Relaxed structures from a DFT study of an O vacancy in a stack of amorphous ZrO2 between TiN(001) electrodes with 5.2 more O per nm²

They can include metastable forms and reference structures, such as a clean host or a free molecule. Learned potentials proposed many of the starting structures, and made any amorphous part.

A periodic cell (N65O115Ti65Zr52), relaxed in HSE06:
297
Lattice="10.79 0 0 0 10.79 0 -0.3467 -0.4592 28.3002" pbc="T T T"
Ti 5.873 1.662 0.046
Ti 3.364 3.394 0.013
Ti 6.733 8.286 0.043
N 2.983 5.446 0.15
Ti 5.073 5.87 0.059
N 0.49 7.155 0.145
N 6.28 10.358 0.132
N 10.429 0.399 0.163
N 7.97 2.068 0.154
N 1.338 2.915 0.179
N 5.505 3.738 0.192
N 9.649 4.537 0.201
N 7.136 6.219 0.193
Ti 2.514 7.48 0.179
N 8.797 8.71 0.186
Ti 4.23 9.886 0.201
N 3.802 1.247 0.257
N 4.629 7.873 0.276
N 2.161 9.52 0.296
N 8.377 0.005 2.194
Ti 10.494 0.37 2.2
N 1.728 0.84 2.197
N 5.894 1.666 2.189
Ti 8.018 2.105 2.24
N 10.047 2.484 2.181
N 3.395 3.338 2.174
Ti 5.527 3.763 2.249
N 7.569 4.145 2.203
Ti 9.614 4.59 2.229
N 0.911 4.995 2.183
N 5.066 5.808 2.201
N 9.219 6.652 2.188
N 2.557 7.473 2.204
N 6.731 8.305 2.195
Ti 8.804 8.721 2.224
Ti 3.748 1.287 2.256
Ti 1.295 2.843 2.254
Ti 2.968 5.36 2.284
Ti 7.179 6.21 2.262
Ti 0.434 7.131 2.256
Ti 4.695 7.858 2.296
N 0.071 9.148 2.255
Ti 2.12 9.625 2.293
N 4.229 9.966 2.251
Ti 6.303 10.379 2.278
Ti 8.363 0.041 4.347
N 10.457 0.431 4.317
Ti 5.928 1.627 4.316
N 7.965 2.085 4.31
Ti 10.019 2.495 4.345
N 1.336 2.923 4.332
Ti 3.425 3.37 4.337
N 5.481 3.747 4.333
N 9.632 4.568 4.317
Ti 0.952 5.022 4.341
N 2.993 5.407 4.343
Ti 5.021 5.856 4.327
Ti 9.248 6.639 4.331
N 0.491 7.071 4.332
Ti 2.545 7.456 4.348
Ti 6.736 8.363 4.301
N 8.799 8.727 4.341
Ti 4.261 9.946 4.318
Ti 1.742 0.837 4.4
N 3.825 1.253 4.358
Ti 7.537 4.11 4.369
N 7.138 6.236 4.356
N 4.649 7.903 4.377
Ti 0.062 9.128 4.388
N 2.153 9.554 4.383
N 6.312 10.383 4.356
N 8.375 0.019 6.449
Ti 10.508 0.401 6.418
Ti 7.977 2.115 6.375
Ti 1.347 2.867 6.407
Ti 5.487 3.756 6.405
Ti 9.617 4.614 6.401
Ti 3.003 5.398 6.398
Ti 7.147 6.252 6.442
Ti 0.444 7.091 6.402
N 6.717 8.319 6.447
Ti 8.712 8.67 6.436
Ti 6.244 10.383 6.449
N 1.757 0.842 6.518
Ti 3.814 1.257 6.48
N 5.91 1.688 6.457
N 10.048 2.505 6.473
N 3.409 3.341 6.496
N 7.553 4.167 6.488
N 0.924 4.993 6.468
N 5.066 5.825 6.485
N 9.205 6.653 6.494
N 2.566 7.486 6.489
Ti 4.728 7.901 6.478
N 0.075 9.14 6.488
Ti 2.227 9.626 6.458
N 4.245 9.972 6.5
N 10.438 0.443 8.419
N 9.645 4.554 8.409
N 4.65 7.872 8.445
N 3.865 1.294 8.495
N 7.987 2.101 8.527
N 5.471 3.77 8.503
N 3.011 5.425 8.504
N 0.474 7.061 8.501
N 8.774 8.737 8.476
N 6.315 10.44 8.458
Ti 8.372 0.085 8.582
Ti 10.024 2.541 8.615
N 1.334 2.912 8.588
Ti 7.538 4.109 8.64
N 7.146 6.233 8.589
Ti 2.557 7.458 8.636
Ti -0.014 9.11 8.61
N 2.172 9.587 8.639
Ti 1.701 0.849 8.662
Ti 3.48 3.343 8.691
Ti 0.962 5.025 8.669
Ti 5.018 5.844 8.748
Ti 5.915 1.737 8.832
Ti 9.268 6.53 8.78
Ti 4.454 9.931 9.031
Ti 6.849 8.28 9.181
O 8.281 0.124 10.445
O 5.565 9.085 10.413
O -0.012 9.24 10.445
O 1.477 0.869 10.48
O 7.643 4.015 10.514
O 0.926 4.906 10.523
O 9.303 6.068 10.538
O 2.663 7.668 10.525
O 6.097 1.915 10.65
O 10.048 2.579 10.578
O 3.337 3.267 10.587
O 5.132 5.964 10.599
O 7.654 7.833 10.71
O 3.787 10.541 10.767
Zr 1.987 9.595 11.046
Zr 1.357 2.925 11.203
Zr 8.229 2.057 11.36
Zr 7.229 5.815 11.458
Zr 9.089 9.5 11.841
Zr 10.54 5.785 12.143
Zr 3.82 6.817 12.102
Zr 5.256 10.005 12.229
Zr 4.658 2.909 12.258
O 9.377 0.613 12.54
O 9.952 7.738 12.485
O 7.193 9.454 12.59
O 2.434 1.968 12.688
O 6.128 4.281 12.691
O 3.571 8.837 12.696
O 0.943 9.9 12.795
O 0.799 4.146 12.924
O 3.584 4.883 12.898
O 8.635 5.327 12.947
O 1.643 6.783 12.867
O 5.979 6.927 12.876
O 5.519 1.105 12.966
O 8.284 2.625 13.403
Zr 1.729 0.576 13.933
Zr 0.165 8.222 14.213
O 9.121 9.344 14.179
O 4.518 3.027 14.269
Zr 1.951 5.325 14.292
O 3.841 6.816 14.26
Zr 7.153 8.235 14.333
O 3.581 0.153 14.399
Zr 5.255 5.179 14.42
O 5.527 9.355 14.368
Zr 9.049 0.997 14.492
O -0.032 6.163 14.505
O 0.258 1.608 14.729
Zr 8.238 4.297 14.802
Zr 3.644 8.823 14.991
Zr 5.173 1.237 15.081
O 7.045 6.249 15.088
O 1.649 9.413 15.163
O 7.187 0.899 15.567
O 6.511 3.853 15.706
O 9.113 2.71 15.916
O 1.999 6.649 15.96
O 0.948 4.184 16.072
O 10.488 8.121 16.223
O 4.288 5.1 16.276
O 9.026 5.351 16.423
O 9.698 0.252 16.462
O 7.149 8.435 16.45
O 4.442 7.899 16.587
O 4.355 2.228 16.696
Zr 0.301 2.425 16.744
O 4.532 10.491 16.662
Zr 0.101 6.119 16.765
O 1.604 0.741 16.861
Zr 0.493 9.749 17.242
Zr 8.137 1.217 17.411
Zr 7.833 6.734 17.399
Zr 3.309 6.437 17.544
Zr 5.349 3.766 17.599
Zr 5.602 9.111 17.829
Zr 3.37 0.9 18.034
O 2.129 8.987 18.2
O 9.64 7.037 18.311
O 6.899 -0.027 18.389
O 9.779 2.097 18.43
O 7.16 2.81 18.355
O 6.506 5.561 18.398
O 1.397 6.117 18.414
O 1.661 2.582 18.617
O 3.892 4.797 18.704
O 10.517 10.321 18.961
O 4.391 7.595 19.054
O 7.079 8.029 19.052
O 4.487 2.24 19.167
O 9.798 4.711 19.248
O 4.506 10.286 19.218
O 2.268 0.413 19.905
Zr 0.258 1.254 19.913
Zr 8.372 3.591 19.921
Zr 2.861 3.609 20.014
Zr -0.003 6.359 19.975
Zr 3.003 9.002 20.046
Zr 6.036 0.801 20.265
Zr 5.927 6.574 20.323
Zr 8.193 9.125 20.636
O 8.187 0.431 20.674
O 9.934 8.03 20.84
O 1.619 7.69 20.911
O 7.383 5.022 21.043
O 6.618 2.565 21.05
O 1.801 5.087 21.094
O 6.272 9.707 21.118
O 9.637 2.559 21.163
O 1.367 2.547 21.261
O 4.677 5.27 21.351
O 3.764 2.905 21.626
O 7.264 7.448 21.582
O 4.367 7.794 21.58
O 0.212 0.155 21.741
O 10.048 5.429 21.732
O 4.746 0.637 21.894
Zr 2.72 1.073 22.006
O 2.832 9.789 21.977
Zr 2.983 6.324 22.315
Zr 5.619 3.66 22.407
Zr 0.482 8.829 22.393
Zr 9.08 0.971 22.546
Zr 0.38 3.963 22.533
O 8.896 9.592 22.548
Zr 5 9.518 22.715
Zr 8.29 6.094 22.762
O 7.815 2.264 23.542
O 1.995 7.689 23.473
O 6.662 5.075 23.608
O 10.047 7.548 23.642
O 10.448 2.397 23.723
O 1.526 5 23.828
O 2.186 1.67 23.856
O 4.882 2.808 24.033
O 3.981 5.663 23.994
O 6.627 9.821 24.043
O 9.512 4.86 24.146
O 1.12 9.933 24.086
O 7.558 7.292 24.288
O 4.03 -0.265 24.426
O 4.628 8.157 24.418
O 9.496 0.159 24.454
Zr 8.599 9.093 24.595
Zr 5.719 6.483 24.922
Zr 0.534 0.914 25.003
Zr 8.723 3.168 24.992
Zr 2.532 8.879 25.082
Zr 3.832 1.707 25.208
Zr -0.27 6.382 25.398
Zr 2.741 5.128 25.611
Zr 5.659 9.787 25.842
O 1.984 7.067 26.144
O 9.977 8.258 26.095
O 2.061 1.113 26.349
O 9.898 2.069 26.348
O 3.209 3.323 26.385
O 7.327 3.596 26.378
O 0.73 4.766 26.386
O 7.771 10.067 26.383
O 5.341 0.985 26.457
O 4.643 5.599 26.453
O 8.966 5.92 26.504
O 6.212 7.85 26.493
O 3.773 9.357 26.65
O 0.825 9.972 26.59
Ti -0.209 8.83 27.827
Ti 1.494 0.341 28.004
Ti 7.205 3.645 28.138
Ti 9.733 2.051 28.216
Ti 0.58 4.517 28.244
Ti 7.983 10.317 28.183
Ti 8.881 6.2 28.266

A periodic cell (N65O115Ti65Zr52), relaxed in HSE06:
297
Lattice="10.79 0 0 0 10.79 0 -0.3467 -0.4592 28.3002" pbc="T T T"
Ti 5.878 1.665 0.039
Ti 3.364 3.395 0.021
N 10.445 0.4 0.138
N 7.974 2.069 0.145
N 2.981 5.451 0.145
Ti 5.072 5.872 0.078
N 0.49 7.159 0.14
Ti 6.737 8.29 0.062
N 6.285 10.365 0.131
N 1.339 2.922 0.172
N 5.505 3.74 0.19
N 9.652 4.543 0.194
N 7.141 6.222 0.19
Ti 2.518 7.488 0.178
N 8.802 8.711 0.178
Ti 4.231 9.889 0.207
N 3.799 1.251 0.251
N 4.63 7.88 0.28
N 2.167 9.522 0.301
N 8.385 0.006 2.183
Ti 10.501 0.372 2.192
N 1.732 0.842 2.19
N 5.9 1.668 2.182
Ti 8.025 2.106 2.233
N 10.052 2.485 2.168
Ti 1.298 2.844 2.246
N 3.399 3.34 2.169
Ti 5.531 3.76 2.247
N 7.574 4.145 2.195
Ti 9.621 4.594 2.223
N 0.915 4.998 2.177
N 5.071 5.81 2.201
N 9.224 6.653 2.181
N 2.561 7.475 2.203
N 6.738 8.307 2.195
Ti 8.813 8.722 2.217
N 0.077 9.15 2.245
N 4.235 9.969 2.25
Ti 3.751 1.288 2.252
Ti 2.967 5.363 2.28
Ti 7.191 6.21 2.261
Ti 0.436 7.13 2.252
Ti 4.698 7.862 2.296
Ti 2.125 9.626 2.294
Ti 6.311 10.385 2.273
Ti 8.374 0.039 4.339
N 10.466 0.43 4.308
Ti 5.936 1.625 4.31
N 7.973 2.083 4.304
Ti 10.026 2.492 4.334
N 1.343 2.922 4.324
Ti 3.432 3.369 4.328
N 5.489 3.746 4.329
N 9.64 4.567 4.311
Ti 0.959 5.02 4.335
N 3 5.406 4.338
Ti 5.028 5.855 4.323
Ti 9.255 6.64 4.325
N 0.499 7.07 4.329
Ti 2.554 7.455 4.341
Ti 6.745 8.363 4.296
N 8.808 8.726 4.334
Ti 4.269 9.944 4.313
Ti 1.749 0.836 4.391
N 3.833 1.253 4.353
Ti 7.545 4.11 4.36
N 7.147 6.234 4.353
N 4.657 7.903 4.374
Ti 0.069 9.128 4.378
N 2.161 9.553 4.38
N 6.321 10.382 4.352
N 8.386 0.018 6.441
Ti 10.52 0.401 6.41
Ti 7.99 2.111 6.368
Ti 1.357 2.863 6.397
Ti 5.498 3.748 6.399
Ti 9.627 4.607 6.397
Ti 3.011 5.397 6.391
Ti 7.16 6.247 6.434
Ti 0.454 7.089 6.399
N 6.729 8.316 6.443
Ti 8.726 8.669 6.43
Ti 6.254 10.381 6.443
N 1.77 0.838 6.509
Ti 3.826 1.25 6.471
N 5.921 1.682 6.454
N 10.059 2.501 6.465
N 3.419 3.336 6.487
N 7.563 4.162 6.481
N 0.934 4.989 6.462
N 5.077 5.822 6.476
N 9.215 6.65 6.487
N 2.576 7.482 6.482
Ti 4.735 7.903 6.473
N 0.087 9.138 6.476
Ti 2.238 9.619 6.452
N 4.256 9.969 6.489
N 10.452 0.448 8.404
N 9.657 4.542 8.397
N 4.661 7.872 8.44
N 3.876 1.283 8.491
N 7.998 2.09 8.523
N 5.485 3.758 8.489
N 3.019 5.418 8.491
N 0.485 7.058 8.498
N 8.791 8.74 8.457
N 6.329 10.428 8.456
Ti 8.387 0.082 8.583
Ti 10.041 2.524 8.624
N 1.345 2.904 8.576
Ti 7.554 4.092 8.643
N 7.157 6.237 8.596
Ti 2.568 7.453 8.647
Ti 0 9.119 8.611
N 2.189 9.581 8.631
Ti 1.73 0.85 8.653
Ti 3.49 3.341 8.684
Ti 0.973 5.013 8.655
Ti 5.031 5.837 8.726
Ti 5.919 1.726 8.823
Ti 9.275 6.526 8.771
Ti 4.47 9.91 9.049
Ti 6.87 8.292 9.167
O 8.309 0.102 10.448
O 5.601 9.068 10.412
O -0.001 9.315 10.411
O 1.512 0.872 10.471
O 7.654 3.988 10.501
O 0.944 4.881 10.508
O 9.296 6.029 10.505
O 2.685 7.659 10.523
O 10.056 2.538 10.593
O 3.359 3.246 10.572
O 5.125 5.915 10.561
O 6.099 1.891 10.651
O 7.737 7.871 10.7
O 3.805 10.5 10.786
Zr 1.987 9.586 11.043
Zr 1.395 2.906 11.21
Zr 8.229 2.021 11.368
Zr 7.215 5.803 11.431
Zr 9.019 9.401 11.838
Zr 10.561 5.772 12.096
Zr 3.869 6.762 12.105
Zr 4.676 2.818 12.247
O 10.198 7.748 12.278
Zr 5.274 9.925 12.273
O 6.101 4.251 12.63
O 7.17 9.403 12.626
O 9.237 0.535 12.656
O 2.516 1.938 12.68
O 5.948 7.007 12.714
O 3.574 8.783 12.727
O 0.98 9.936 12.797
O 0.818 4.117 12.906
O 3.579 4.795 12.903
O 8.649 5.394 12.902
O 1.719 6.752 12.878
O 5.587 1.028 12.995
O 8.294 2.73 13.381
Zr 1.802 0.559 13.967
Zr 0.233 8.203 14.123
O 9.067 8.915 14.094
O 4.596 2.942 14.28
Zr 1.967 5.283 14.266
O 3.921 6.724 14.264
Zr 5.222 5.013 14.437
Zr 7.149 8.085 14.363
O 3.644 0.108 14.467
Zr 9.051 1.202 14.541
O -0.014 6.16 14.461
O 5.55 9.281 14.454
O 0.353 1.653 14.719
Zr 8.254 4.396 14.791
O 6.965 6.08 14.82
Zr 3.637 8.721 14.966
Zr 5.271 1.155 15.134
O 1.686 9.426 15.152
O 7.286 0.893 15.712
O 9.247 2.864 15.849
O 6.553 3.815 15.781
O 2.049 6.695 15.929
O 1.034 4.255 16.041
O 10.563 8.186 16.137
O 9.745 0.25 16.328
O 4.295 5.032 16.316
O 9.034 5.518 16.396
O 4.368 7.878 16.63
O 7.14 8.087 16.569
O 4.339 2.18 16.686
Zr 0.365 2.514 16.698
Zr 0.153 6.244 16.696
O 4.684 10.481 16.75
O 1.586 0.74 16.941
Zr 0.429 9.766 17.25
Zr 8.332 0.965 17.627
Zr 5.375 3.68 17.619
Zr 3.31 6.355 17.555
Zr 8.014 6.545 17.829
Zr 5.663 8.965 17.823
Zr 3.409 0.84 18.018
O 9.862 7.298 18.284
O 1.983 8.995 18.299
O 9.822 2.268 18.369
O 7.136 2.556 18.417
O 1.369 6.033 18.403
O 7.05 -0.293 18.537
O 1.607 2.688 18.647
O 6.527 5.323 18.632
O 3.903 4.736 18.72
O 10.13 -0.272 18.818
O 4.388 7.527 19.074
O 4.476 2.169 19.172
O 9.182 5.16 19.201
O 7.078 7.903 19.176
O 4.503 10.223 19.234
O 2.205 0.442 19.858
Zr 0.25 1.394 19.859
Zr 8.129 3.64 19.944
Zr 2.845 3.645 20.049
Zr -0.023 6.475 19.98
Zr 2.993 9.01 20.054
Zr 5.978 0.807 20.261
Zr 5.864 6.583 20.458
Zr 8.157 9.222 20.611
O 8.105 0.547 20.72
O 9.955 8.158 20.795
O 1.601 7.663 20.936
O 6.499 2.621 21.03
O 9.578 2.696 21.076
O 1.737 5.098 21.11
O 6.262 9.721 21.156
O 1.315 2.587 21.27
O 7.222 4.996 21.26
O 4.553 5.277 21.406
O 3.728 2.891 21.641
O 7.28 7.475 21.628
O 4.347 7.814 21.622
O 0.174 0.237 21.673
O 9.991 5.496 21.668
O 4.668 0.607 21.866
O 2.697 9.795 21.944
Zr 2.645 1.088 22.003
Zr 5.585 3.718 22.448
Zr 2.892 6.339 22.375
Zr 0.481 8.909 22.374
Zr 9.073 1.042 22.528
Zr 0.317 4.045 22.511
O 8.894 9.663 22.524
Zr 8.247 6.128 22.82
Zr 4.984 9.529 22.751
O 7.79 2.35 23.499
O 1.964 7.766 23.514
O 10.02 7.59 23.621
O 10.424 2.444 23.684
O 6.637 5.098 23.729
O 1.486 5.099 23.809
O 2.16 1.717 23.855
O 3.948 5.693 24.029
O 6.609 9.864 24.037
O 4.867 2.821 24.055
O 9.525 4.886 24.11
O 1.058 10.012 24.067
O 7.541 7.343 24.326
O 3.971 -0.257 24.417
O 9.447 0.238 24.446
O 4.638 8.187 24.441
Zr 8.601 9.133 24.57
Zr 0.496 0.985 24.992
Zr 8.688 3.217 24.981
Zr 5.695 6.512 24.966
Zr 2.454 8.954 25.132
Zr 3.81 1.715 25.211
Zr -0.251 6.418 25.375
Zr 2.734 5.144 25.64
Zr 5.651 9.785 25.847
O 9.976 8.275 26.08
O 1.965 7.088 26.159
O 2.03 1.115 26.335
O 9.885 2.118 26.329
O 5.33 0.985 26.449
O 3.195 3.324 26.39
O 7.314 3.601 26.383
O 0.729 4.778 26.374
O 7.767 10.066 26.374
O 4.62 5.607 26.476
O 8.988 5.917 26.482
O 6.198 7.862 26.519
O 0.873 9.927 26.572
O 3.767 9.376 26.654
Ti -0.205 8.816 27.828
Ti 1.496 0.329 27.997
Ti 7.201 3.649 28.146
Ti 9.736 2.062 28.209
Ti 0.581 4.527 28.235
Ti 8.884 6.199 28.247
Ti 7.992 10.32 28.173

A periodic cell (N65O116Ti65Zr52), relaxed in HSE06:
298
Lattice="10.79 0 0 0 10.79 0 -0.3467 -0.4592 28.3002" pbc="T T T"
Ti 5.836 1.68 0.028
Ti 6.703 8.293 0.049
N 10.397 0.411 0.137
N 7.936 2.075 0.134
N 2.939 5.456 0.141
Ti 5.035 5.876 0.05
N 0.458 7.165 0.132
Ti 2.478 7.495 0.136
N 6.255 10.377 0.132
N 1.304 2.934 0.161
N 5.463 3.748 0.174
N 9.617 4.557 0.182
N 7.104 6.236 0.171
N 8.758 8.72 0.174
Ti 4.198 9.896 0.19
N 3.77 1.259 0.25
N 4.592 7.889 0.272
N 2.134 9.527 0.286
N 8.343 0.01 2.181
Ti 10.462 0.379 2.182
N 1.69 0.846 2.179
Ti 3.706 1.291 2.248
N 5.856 1.676 2.175
Ti 7.984 2.118 2.227
N 10.012 2.491 2.154
Ti 1.259 2.854 2.237
N 3.354 3.348 2.158
Ti 5.478 3.764 2.241
N 7.531 4.152 2.178
Ti 9.587 4.604 2.207
N 0.873 5.005 2.168
N 5.027 5.814 2.188
Ti 7.157 6.212 2.25
N 9.184 6.66 2.166
Ti 0.395 7.132 2.24
N 2.519 7.479 2.194
N 6.695 8.313 2.19
Ti 8.77 8.723 2.208
N 0.036 9.156 2.242
N 4.194 9.972 2.24
Ti 2.914 5.371 2.27
Ti 4.655 7.867 2.288
Ti 2.086 9.626 2.285
Ti 6.267 10.394 2.271
Ti 8.339 0.042 4.326
N 10.419 0.431 4.308
N 3.781 1.256 4.341
Ti 5.896 1.631 4.299
N 7.927 2.083 4.303
Ti 9.972 2.494 4.307
N 1.289 2.927 4.322
Ti 3.38 3.377 4.32
N 5.441 3.748 4.313
Ti 7.503 4.113 4.332
N 9.591 4.572 4.311
Ti 0.903 5.024 4.328
N 2.946 5.409 4.333
Ti 4.976 5.853 4.31
N 7.1 6.237 4.329
Ti 9.209 6.646 4.302
N 0.45 7.073 4.336
Ti 2.502 7.453 4.338
Ti 6.703 8.358 4.295
N 8.762 8.727 4.332
Ti 4.214 9.943 4.308
N 6.274 10.381 4.344
Ti 1.687 0.841 4.386
N 4.61 7.903 4.363
Ti 0.022 9.128 4.377
N 2.111 9.553 4.373
N 8.336 0.015 6.435
Ti 10.452 0.414 6.427
Ti 3.76 1.247 6.443
N 5.859 1.681 6.442
Ti 7.963 2.101 6.37
N 10.006 2.495 6.434
Ti 1.276 2.868 6.396
Ti 5.435 3.737 6.375
Ti 9.584 4.607 6.429
Ti 2.934 5.4 6.394
N 5.018 5.812 6.444
Ti 7.135 6.222 6.414
Ti 0.376 7.079 6.428
Ti 8.686 8.671 6.433
Ti 2.193 9.612 6.445
Ti 6.199 10.393 6.426
N 1.705 0.839 6.507
N 3.351 3.34 6.474
N 7.516 4.142 6.454
N 0.87 4.991 6.468
N 9.163 6.651 6.465
N 2.527 7.483 6.479
Ti 4.681 7.902 6.453
N 6.681 8.308 6.473
N 0.035 9.142 6.487
N 4.204 9.966 6.465
N 10.384 0.445 8.434
N 9.586 4.545 8.422
N 4.625 7.877 8.435
N 6.256 10.435 8.443
N 3.806 1.275 8.483
N 7.941 2.072 8.466
N 5.421 3.744 8.451
N 2.938 5.425 8.48
N 7.104 6.149 8.453
N 0.405 7.061 8.517
N 8.744 8.75 8.455
Ti 1.709 0.848 8.644
N 1.272 2.91 8.573
Ti 7.526 4.075 8.617
Ti -0.042 9.123 8.613
N 2.149 9.575 8.622
Ti 8.316 0.077 8.674
Ti 3.388 3.352 8.693
Ti 0.867 5.029 8.711
Ti 4.999 5.771 8.708
Ti 2.551 7.468 8.676
Ti 5.805 1.735 8.765
Ti 9.996 2.5 8.821
Ti 9.05 6.641 9.004
Ti 6.73 8.263 9.014
Ti 4.444 9.898 9.094
O 7.724 7.529 10.389
O 5.686 9.004 10.404
O -0.008 9.273 10.449
O 8.156 0.095 10.492
O 1.534 0.844 10.473
O 7.628 3.889 10.467
O 0.957 4.87 10.541
O 5.078 5.828 10.489
O 2.67 7.684 10.517
O 5.879 1.928 10.582
O 10.061 2.525 10.623
O 3.286 3.256 10.557
O 9.355 5.917 10.633
O 3.879 10.451 10.82
Zr 2.001 9.635 11.075
Zr 1.352 2.879 11.271
Zr 7.295 5.628 11.537
Zr 7.83 1.988 11.692
Zr 9.189 9.51 11.906
Zr 3.892 6.66 12.082
Zr 4.608 2.762 12.239
Zr 10.624 5.742 12.216
Zr 5.489 9.859 12.303
O 10.136 7.731 12.481
O 7.371 8.987 12.525
O 9.214 0.601 12.585
O 6.228 4.001 12.56
O 2.579 1.947 12.687
O 5.9 6.571 12.722
O 3.867 8.614 12.71
O 6.21 0.976 12.824
O 1.098 9.931 12.831
O 0.888 4.076 12.946
O 3.691 4.668 12.925
O 1.796 6.703 12.874
O 8.757 5.189 12.969
O 8.337 2.619 13.579
O 4.072 -0.003 13.92
Zr 0.456 8.254 14.148
Zr 2.096 0.609 14.17
O 9.306 9.335 14.179
O 4.764 2.771 14.256
Zr 2.09 5.239 14.329
O 3.952 6.61 14.274
Zr 5.398 5.031 14.373
O 5.885 9.19 14.421
O 0.111 6.139 14.48
Zr 7.524 8.112 14.529
Zr 9.137 0.927 14.595
O 0.312 1.405 14.668
O 7.183 6.128 14.805
Zr 8.435 4.264 14.919
Zr 3.931 8.706 14.916
Zr 5.437 1.049 15.117
O 2.046 9.397 15.058
O 7.365 0.802 15.743
O 6.694 3.882 15.782
O 2.474 1.476 15.969
O 9.324 2.642 15.98
O 1.053 4.187 16.004
O 2.152 6.607 15.969
O -0.072 8.123 16.078
O 4.398 4.961 16.26
O 9.729 0.041 16.49
O 9.138 5.473 16.494
O 4.588 10.307 16.458
Zr 0.581 2.308 16.617
O 4.604 7.754 16.602
O 7.397 8.188 16.594
Zr 0.27 6.143 16.707
O 4.881 2.021 16.806
Zr 3.44 6.33 17.536
Zr 5.524 3.717 17.623
Zr 0.052 9.447 17.633
Zr 8.408 1.055 17.661
O 1.14 0.405 17.788
Zr 5.69 9.044 17.817
Zr 3.339 0.989 17.887
Zr 8.105 6.582 17.885
O 9.999 7.434 18.272
O 10.028 2.2 18.411
O 1.444 5.934 18.414
O 6.944 -0.117 18.496
O 1.936 2.619 18.472
O 7.269 2.695 18.478
O 6.616 5.402 18.636
O 1.761 8.76 18.577
O 4.028 4.769 18.706
O 4.461 10.265 19.02
O 4.437 7.611 19.07
O 9.662 10.362 19.066
O 4.477 2.22 19.191
O 9.238 5.302 19.248
O 7.135 7.986 19.158
Zr 0.456 1.176 19.689
O 2.389 0.41 19.939
Zr 2.92 3.655 19.995
Zr 8.134 3.779 20.036
Zr 0.099 6.542 20.009
Zr 3.04 9.063 20.046
Zr 5.952 0.907 20.21
Zr 5.894 6.729 20.486
Zr 8.233 9.381 20.572
O 8.024 0.706 20.804
O 10.046 8.231 20.797
O 6.444 2.75 21.03
O 1.678 7.635 21.048
O 6.241 9.772 21.044
O 1.29 2.57 21.077
O 1.729 5.084 21.083
O 9.488 2.932 21.279
O 7.204 5.128 21.286
O 4.535 5.343 21.369
O 0.248 0.246 21.615
O 7.335 7.588 21.636
O 4.399 7.853 21.639
O 3.685 2.946 21.674
O 10.044 5.616 21.687
O 4.653 0.636 21.827
Zr 2.636 1.11 21.985
O 2.712 9.79 21.997
Zr 5.54 3.821 22.448
Zr 0.291 4.045 22.403
Zr 2.867 6.329 22.361
Zr 0.532 8.945 22.372
Zr 9.083 1.151 22.53
O 8.917 9.761 22.495
Zr 5.021 9.581 22.704
Zr 8.266 6.219 22.82
O 7.798 2.361 23.569
O 9.999 7.66 23.624
O 1.953 7.753 23.576
O 10.449 2.498 23.708
O 6.657 5.147 23.741
O 1.51 5.111 23.773
O 2.155 1.754 23.852
O 3.978 5.713 24.014
O 6.621 9.914 24.016
O 4.868 2.871 24.057
O 9.528 4.952 24.1
O 1.081 10.053 24.081
O 7.533 7.403 24.341
O 3.994 -0.215 24.411
O 9.472 0.278 24.447
O 4.643 8.235 24.434
Zr 8.606 9.197 24.528
Zr 0.501 1.028 24.994
Zr 8.701 3.29 24.988
Zr 5.695 6.543 24.958
Zr 2.491 8.983 25.088
Zr 3.808 1.753 25.181
Zr -0.259 6.457 25.349
Zr 2.716 5.173 25.589
Zr 5.645 9.814 25.823
O 9.968 8.301 26.084
O 1.969 7.097 26.195
O 9.867 2.149 26.34
O 2.038 1.149 26.35
O 3.171 3.362 26.374
O 7.292 3.631 26.386
O 0.702 4.796 26.354
O 7.75 10.089 26.37
O 5.308 1.008 26.453
O 4.601 5.628 26.468
O 8.975 5.939 26.468
O 6.17 7.889 26.522
O 0.834 9.984 26.581
O 3.76 9.4 26.65
Ti -0.224 8.848 27.803
Ti 1.472 0.361 27.989
Ti 7.163 3.665 28.136
Ti 7.954 -0.458 28.164
Ti 9.696 2.071 28.202
Ti 0.548 4.535 28.199
Ti 8.852 6.209 28.227
Ti 2.982 2.947 28.281
